Relaxed crystal structures

Zr12MnAu3 (Fm-3), relaxed in PBEsol:
{"group": "Fm-3", "cell": {"a": 10.859}, "sites": [["Mn", "4a", 0, 0, 0], ["Au", "4b", 0.5, 0.5, 0.5], ["Au", "8c", 0.25, 0.25, 0.25], ["Zr", "48h", 0, 0.2464, 0.125]]}
